Relaxed structures from a DFT study of TaBr3 adsorbed on N-terminated ε-TaN(10-11)

They can include metastable forms and reference structures, such as a clean host or a free molecule. Learned potentials proposed many of the starting structures, and made any amorphous part.

A slab (Br3N48Ta49), relaxed in rev-vdW-DF2 with the first 56 atoms held:
100
Lattice="10.7408 0 0 0 10.4199 0 0 0 25" pbc="T T F"
N 3.712 1.023 6
N 9.083 3.628 6
N 3.712 6.233 6
N 9.083 8.838 6
Ta 5.541 0 6.553
Ta 0.17 2.605 6.553
Ta 5.541 5.21 6.553
Ta 0.17 7.815 6.553
Ta 2.224 0 6.961
N 7.594 0.559 6.961
Ta 7.594 2.605 6.961
N 2.224 3.164 6.961
Ta 2.224 5.21 6.961
N 7.594 5.769 6.961
Ta 7.594 7.815 6.961
N 2.224 8.374 6.961
Ta 9.648 0 7.369
Ta 4.277 2.605 7.369
Ta 9.648 5.21 7.369
Ta 4.277 7.815 7.369
N 0.735 1.023 7.922
N 6.106 3.628 7.922
N 0.735 6.233 7.922
N 6.106 8.838 7.922
N 5.292 1.023 8.447
N 10.662 3.628 8.447
N 5.292 6.233 8.447
N 10.662 8.838 8.447
Ta 7.12 0 9
Ta 1.75 2.605 9
Ta 7.12 5.21 9
Ta 1.75 7.815 9
Ta 3.803 0 9.408
N 9.174 0.559 9.408
Ta 9.174 2.605 9.408
N 3.803 3.164 9.408
Ta 3.803 5.21 9.408
N 9.174 5.769 9.408
Ta 9.174 7.815 9.408
N 3.803 8.374 9.408
Ta 0.486 0 9.816
Ta 5.857 2.605 9.816
Ta 0.486 5.21 9.816
Ta 5.857 7.815 9.816
N 2.315 1.023 10.369
N 7.685 3.628 10.369
N 2.315 6.233 10.369
N 7.685 8.838 10.369
N 6.872 1.023 10.894
N 1.501 3.628 10.894
N 6.872 6.233 10.894
N 1.501 8.838 10.894
Ta 8.7 0 11.447
Ta 3.33 2.605 11.447
Ta 8.7 5.21 11.447
Ta 3.33 7.815 11.447
N 0.018 0.578 11.802
N 5.375 8.363 11.844
Ta 0.019 2.615 11.859
N 5.392 3.15 11.857
Ta 5.397 5.191 11.851
N 0.018 5.766 11.855
Ta 0.025 7.806 11.859
Ta 5.386 10.41 11.86
Ta 7.451 2.612 12.283
Ta 2.072 5.206 12.276
Ta 7.427 7.801 12.263
Ta 2.07 10.411 12.276
N 3.899 1.022 12.804
N 9.261 3.633 12.817
N 3.908 6.228 12.785
N 9.242 8.826 12.768
N 8.422 1.001 13.362
N 3.072 3.595 13.371
N 8.424 6.224 13.351
N 3.053 8.789 13.392
Ta 10.287 0.004 13.802
Ta 5.017 2.615 13.917
Ta 10.354 5.248 13.928
Ta 4.994 7.815 13.908
Ta 6.856 10.391 14.249
N 1.632 0.564 14.314
Ta 1.466 2.629 14.321
N 7.027 3.202 14.325
Ta 6.867 5.21 14.274
N 1.648 5.816 14.318
Ta 1.471 7.8 14.317
N 7.008 8.376 14.332
Ta 3.746 5.223 14.583
Ta 9.096 7.899 14.591
Ta 9.143 2.602 14.665
Ta 3.733 10.408 14.675
N 10.737 3.678 15.144
N 5.391 0.969 15.152
N 5.373 6.204 15.163
N 10.722 8.932 15.329
Ta 0.68 0.292 16.137
Br 2.722 8.912 16.765
Br 2.525 2.116 16.862
Br 9.452 1.535 17.307

A slab (Br3N48Ta49), relaxed in rev-vdW-DF2 with the first 56 atoms held:
100
Lattice="10.7408 0 0 0 10.4199 0 0 0 25" pbc="T T F"
N 3.712 1.023 6
N 9.083 3.628 6
N 3.712 6.233 6
N 9.083 8.838 6
Ta 5.541 0 6.553
Ta 0.17 2.605 6.553
Ta 5.541 5.21 6.553
Ta 0.17 7.815 6.553
Ta 2.224 0 6.961
N 7.594 0.559 6.961
Ta 7.594 2.605 6.961
N 2.224 3.164 6.961
Ta 2.224 5.21 6.961
N 7.594 5.769 6.961
Ta 7.594 7.815 6.961
N 2.224 8.374 6.961
Ta 9.648 0 7.369
Ta 4.277 2.605 7.369
Ta 9.648 5.21 7.369
Ta 4.277 7.815 7.369
N 0.735 1.023 7.922
N 6.106 3.628 7.922
N 0.735 6.233 7.922
N 6.106 8.838 7.922
N 5.292 1.023 8.447
N 10.662 3.628 8.447
N 5.292 6.233 8.447
N 10.662 8.838 8.447
Ta 7.12 0 9
Ta 1.75 2.605 9
Ta 7.12 5.21 9
Ta 1.75 7.815 9
Ta 3.803 0 9.408
N 9.174 0.559 9.408
Ta 9.174 2.605 9.408
N 3.803 3.164 9.408
Ta 3.803 5.21 9.408
N 9.174 5.769 9.408
Ta 9.174 7.815 9.408
N 3.803 8.374 9.408
Ta 0.486 0 9.816
Ta 5.857 2.605 9.816
Ta 0.486 5.21 9.816
Ta 5.857 7.815 9.816
N 2.315 1.023 10.369
N 7.685 3.628 10.369
N 2.315 6.233 10.369
N 7.685 8.838 10.369
N 6.872 1.023 10.894
N 1.501 3.628 10.894
N 6.872 6.233 10.894
N 1.501 8.838 10.894
Ta 8.7 0 11.447
Ta 3.33 2.605 11.447
Ta 8.7 5.21 11.447
Ta 3.33 7.815 11.447
N 0.004 0.548 11.844
N 5.388 3.184 11.802
Ta 0.016 2.595 11.86
Ta 5.389 5.22 11.859
N 0.021 5.755 11.858
Ta 0.026 7.796 11.851
N 5.388 8.371 11.855
Ta 5.396 10.411 11.859
Ta 7.44 2.596 12.276
Ta 2.08 5.217 12.283
Ta 7.442 7.811 12.276
Ta 2.056 10.406 12.263
N 3.872 1.011 12.768
N 9.269 3.627 12.804
N 3.89 6.238 12.817
N 9.278 8.833 12.785
N 8.424 0.975 13.392
N 3.051 3.606 13.363
N 8.442 6.201 13.371
N 3.054 8.829 13.351
Ta 4.917 2.609 13.802
Ta 10.364 0 13.908
Ta 10.388 5.22 13.917
Ta 4.983 7.853 13.928
Ta 1.486 2.575 14.249
N 1.638 0.561 14.332
N 7.003 3.169 14.315
Ta 6.836 5.235 14.322
N 1.657 5.806 14.325
Ta 1.497 7.815 14.274
N 7.018 8.421 14.318
Ta 6.842 10.405 14.318
Ta 3.726 0.084 14.591
Ta 9.116 7.829 14.583
Ta 9.104 2.592 14.675
Ta 3.773 5.207 14.665
N 5.366 6.284 15.144
N 0.021 3.573 15.153
N 0.003 8.809 15.163
N 5.35 1.117 15.329
Ta 6.047 2.897 16.137
Br 8.09 1.1 16.766
Br 7.888 4.724 16.866
Br 4.075 4.138 17.305

A slab (Br3N48Ta49), relaxed in rev-vdW-DF2 with the first 56 atoms held:
100
Lattice="10.7408 0 0 0 10.4199 0 0 0 25" pbc="T T F"
N 3.712 1.023 6
N 9.083 3.628 6
N 3.712 6.233 6
N 9.083 8.838 6
Ta 5.541 0 6.553
Ta 0.17 2.605 6.553
Ta 5.541 5.21 6.553
Ta 0.17 7.815 6.553
Ta 2.224 0 6.961
N 7.594 0.559 6.961
Ta 7.594 2.605 6.961
N 2.224 3.164 6.961
Ta 2.224 5.21 6.961
N 7.594 5.769 6.961
Ta 7.594 7.815 6.961
N 2.224 8.374 6.961
Ta 9.648 0 7.369
Ta 4.277 2.605 7.369
Ta 9.648 5.21 7.369
Ta 4.277 7.815 7.369
N 0.735 1.023 7.922
N 6.106 3.628 7.922
N 0.735 6.233 7.922
N 6.106 8.838 7.922
N 5.292 1.023 8.447
N 10.662 3.628 8.447
N 5.292 6.233 8.447
N 10.662 8.838 8.447
Ta 7.12 0 9
Ta 1.75 2.605 9
Ta 7.12 5.21 9
Ta 1.75 7.815 9
Ta 3.803 0 9.408
N 9.174 0.559 9.408
Ta 9.174 2.605 9.408
N 3.803 3.164 9.408
Ta 3.803 5.21 9.408
N 9.174 5.769 9.408
Ta 9.174 7.815 9.408
N 3.803 8.374 9.408
Ta 0.486 0 9.816
Ta 5.857 2.605 9.816
Ta 0.486 5.21 9.816
Ta 5.857 7.815 9.816
N 2.315 1.023 10.369
N 7.685 3.628 10.369
N 2.315 6.233 10.369
N 7.685 8.838 10.369
N 6.872 1.023 10.894
N 1.501 3.628 10.894
N 6.872 6.233 10.894
N 1.501 8.838 10.894
Ta 8.7 0 11.447
Ta 3.33 2.605 11.447
Ta 8.7 5.21 11.447
Ta 3.33 7.815 11.447
Ta 0.029 2.58 11.847
N 0.01 5.761 11.848
N 0.016 0.537 11.861
N 5.384 3.157 11.85
Ta 5.397 5.202 11.861
Ta 0.009 7.809 11.86
N 5.381 8.369 11.862
Ta 5.392 10.413 11.855
Ta 2.068 0.001 12.262
Ta 7.445 2.603 12.263
Ta 2.065 5.209 12.268
Ta 7.425 7.811 12.289
N 3.9 1.032 12.779
N 9.291 3.611 12.78
N 3.895 6.238 12.795
N 9.245 8.843 12.801
N 8.422 1.003 13.307
N 3.054 3.612 13.338
N 8.441 6.181 13.381
N 3.028 8.821 13.387
Ta 4.975 2.632 13.926
Ta 10.375 5.164 13.896
Ta 4.912 7.819 13.901
Ta 10.337 10.398 13.937
Ta 6.872 0.07 14.278
N 1.609 0.578 14.316
Ta 1.522 2.588 14.264
N 7.052 3.143 14.335
Ta 6.876 5.161 14.285
N 1.632 5.774 14.333
Ta 1.465 7.785 14.26
N 6.924 8.451 14.369
Ta 3.675 0.117 14.622
Ta 9.112 2.595 14.587
Ta 3.759 5.229 14.586
Ta 9.017 7.795 14.661
N 5.384 1.026 15.151
N 0.016 3.557 15.152
N 0 8.75 15.155
N 5.394 6.203 15.338
Ta 6.696 7.474 16.242
Br 8.705 5.802 16.577
Br 4.213 8.756 16.552
Br 7.036 8.189 18.615

A slab (Br3N48Ta49), relaxed in rev-vdW-DF2 with the first 56 atoms held:
100
Lattice="10.7408 0 0 0 10.4199 0 0 0 25" pbc="T T F"
N 3.712 1.023 6
N 9.083 3.628 6
N 3.712 6.233 6
N 9.083 8.838 6
Ta 5.541 0 6.553
Ta 0.17 2.605 6.553
Ta 5.541 5.21 6.553
Ta 0.17 7.815 6.553
Ta 2.224 0 6.961
N 7.594 0.559 6.961
Ta 7.594 2.605 6.961
N 2.224 3.164 6.961
Ta 2.224 5.21 6.961
N 7.594 5.769 6.961
Ta 7.594 7.815 6.961
N 2.224 8.374 6.961
Ta 9.648 0 7.369
Ta 4.277 2.605 7.369
Ta 9.648 5.21 7.369
Ta 4.277 7.815 7.369
N 0.735 1.023 7.922
N 6.106 3.628 7.922
N 0.735 6.233 7.922
N 6.106 8.838 7.922
N 5.292 1.023 8.447
N 10.662 3.628 8.447
N 5.292 6.233 8.447
N 10.662 8.838 8.447
Ta 7.12 0 9
Ta 1.75 2.605 9
Ta 7.12 5.21 9
Ta 1.75 7.815 9
Ta 3.803 0 9.408
N 9.174 0.559 9.408
Ta 9.174 2.605 9.408
N 3.803 3.164 9.408
Ta 3.803 5.21 9.408
N 9.174 5.769 9.408
Ta 9.174 7.815 9.408
N 3.803 8.374 9.408
Ta 0.486 0 9.816
Ta 5.857 2.605 9.816
Ta 0.486 5.21 9.816
Ta 5.857 7.815 9.816
N 2.315 1.023 10.369
N 7.685 3.628 10.369
N 2.315 6.233 10.369
N 7.685 8.838 10.369
N 6.872 1.023 10.894
N 1.501 3.628 10.894
N 6.872 6.233 10.894
N 1.501 8.838 10.894
Ta 8.7 0 11.447
Ta 3.33 2.605 11.447
Ta 8.7 5.21 11.447
Ta 3.33 7.815 11.447
Ta 0.029 2.58 11.847
N 0.01 5.762 11.848
N 0.016 0.538 11.861
N 5.384 3.157 11.851
Ta 5.397 5.202 11.861
Ta 0.009 7.809 11.86
N 5.381 8.369 11.863
Ta 5.392 10.413 11.855
Ta 2.068 0.001 12.262
Ta 7.445 2.603 12.263
Ta 2.065 5.209 12.268
Ta 7.425 7.811 12.289
N 3.899 1.032 12.779
N 9.291 3.611 12.781
N 3.896 6.238 12.795
N 9.245 8.844 12.801
N 8.422 1.004 13.307
N 3.054 3.612 13.337
N 8.441 6.181 13.381
N 3.028 8.82 13.387
Ta 4.975 2.631 13.926
Ta 10.375 5.164 13.897
Ta 4.912 7.819 13.901
Ta 10.337 10.398 13.937
Ta 6.872 0.071 14.278
N 1.608 0.578 14.316
Ta 1.522 2.588 14.264
N 7.051 3.142 14.336
Ta 6.877 5.16 14.286
N 1.632 5.775 14.333
Ta 1.465 7.785 14.26
N 6.924 8.452 14.37
Ta 3.674 0.117 14.622
Ta 9.112 2.595 14.587
Ta 3.758 5.228 14.586
Ta 9.018 7.795 14.661
N 5.383 1.026 15.151
N 0.016 3.558 15.151
N 0 8.751 15.155
N 5.394 6.203 15.337
Ta 6.696 7.472 16.241
Br 8.707 5.803 16.576
Br 4.213 8.754 16.55
Br 7.025 8.172 18.621

A slab (Br3N48Ta49), relaxed in rev-vdW-DF2 with the first 56 atoms held:
100
Lattice="10.7408 0 0 0 10.4199 0 0 0 25" pbc="T T F"
N 3.712 1.023 6
N 9.083 3.628 6
N 3.712 6.233 6
N 9.083 8.838 6
Ta 5.541 0 6.553
Ta 0.17 2.605 6.553
Ta 5.541 5.21 6.553
Ta 0.17 7.815 6.553
Ta 2.224 0 6.961
N 7.594 0.559 6.961
Ta 7.594 2.605 6.961
N 2.224 3.164 6.961
Ta 2.224 5.21 6.961
N 7.594 5.769 6.961
Ta 7.594 7.815 6.961
N 2.224 8.374 6.961
Ta 9.648 0 7.369
Ta 4.277 2.605 7.369
Ta 9.648 5.21 7.369
Ta 4.277 7.815 7.369
N 0.735 1.023 7.922
N 6.106 3.628 7.922
N 0.735 6.233 7.922
N 6.106 8.838 7.922
N 5.292 1.023 8.447
N 10.662 3.628 8.447
N 5.292 6.233 8.447
N 10.662 8.838 8.447
Ta 7.12 0 9
Ta 1.75 2.605 9
Ta 7.12 5.21 9
Ta 1.75 7.815 9
Ta 3.803 0 9.408
N 9.174 0.559 9.408
Ta 9.174 2.605 9.408
N 3.803 3.164 9.408
Ta 3.803 5.21 9.408
N 9.174 5.769 9.408
Ta 9.174 7.815 9.408
N 3.803 8.374 9.408
Ta 0.486 0 9.816
Ta 5.857 2.605 9.816
Ta 0.486 5.21 9.816
Ta 5.857 7.815 9.816
N 2.315 1.023 10.369
N 7.685 3.628 10.369
N 2.315 6.233 10.369
N 7.685 8.838 10.369
N 6.872 1.023 10.894
N 1.501 3.628 10.894
N 6.872 6.233 10.894
N 1.501 8.838 10.894
Ta 8.7 0 11.447
Ta 3.33 2.605 11.447
Ta 8.7 5.21 11.447
Ta 3.33 7.815 11.447
N 0.015 0.558 11.85
N 5.378 3.155 11.849
Ta 5.398 10.395 11.848
Ta 0.028 2.595 11.854
Ta 5.378 5.199 11.86
N 0.007 5.76 11.862
Ta 0.025 7.802 11.859
N 5.388 8.355 11.857
Ta 2.075 0 12.26
Ta 7.426 2.6 12.256
Ta 2.061 5.204 12.303
Ta 7.445 7.821 12.263
N 3.915 1.01 12.784
N 9.272 3.627 12.788
N 3.883 6.224 12.822
N 9.276 8.848 12.782
N 8.409 1.004 13.32
N 3.053 3.596 13.332
N 3.053 8.816 13.314
N 8.41 6.223 13.389
Ta 10.345 0.024 13.921
Ta 4.979 2.594 13.928
Ta 10.284 5.222 13.914
Ta 4.99 7.806 13.923
Ta 6.857 5.168 14.248
Ta 6.872 0.004 14.266
N 1.664 0.51 14.317
N 6.994 3.156 14.322
Ta 1.498 7.883 14.276
N 6.988 8.415 14.313
Ta 1.598 2.557 14.362
N 1.584 5.834 14.468
Ta 3.713 0.026 14.597
Ta 9.086 2.618 14.562
Ta 9.055 7.93 14.627
Ta 3.729 5.173 14.698
N 5.425 6.185 15.124
N 5.367 0.972 15.159
N 0.021 8.844 15.153
N 10.668 3.604 15.277
Ta 1.335 4.666 16.203
Br 9.624 6.183 16.609
Br 1.869 2.305 17.183
Br 3.355 5.632 17.464
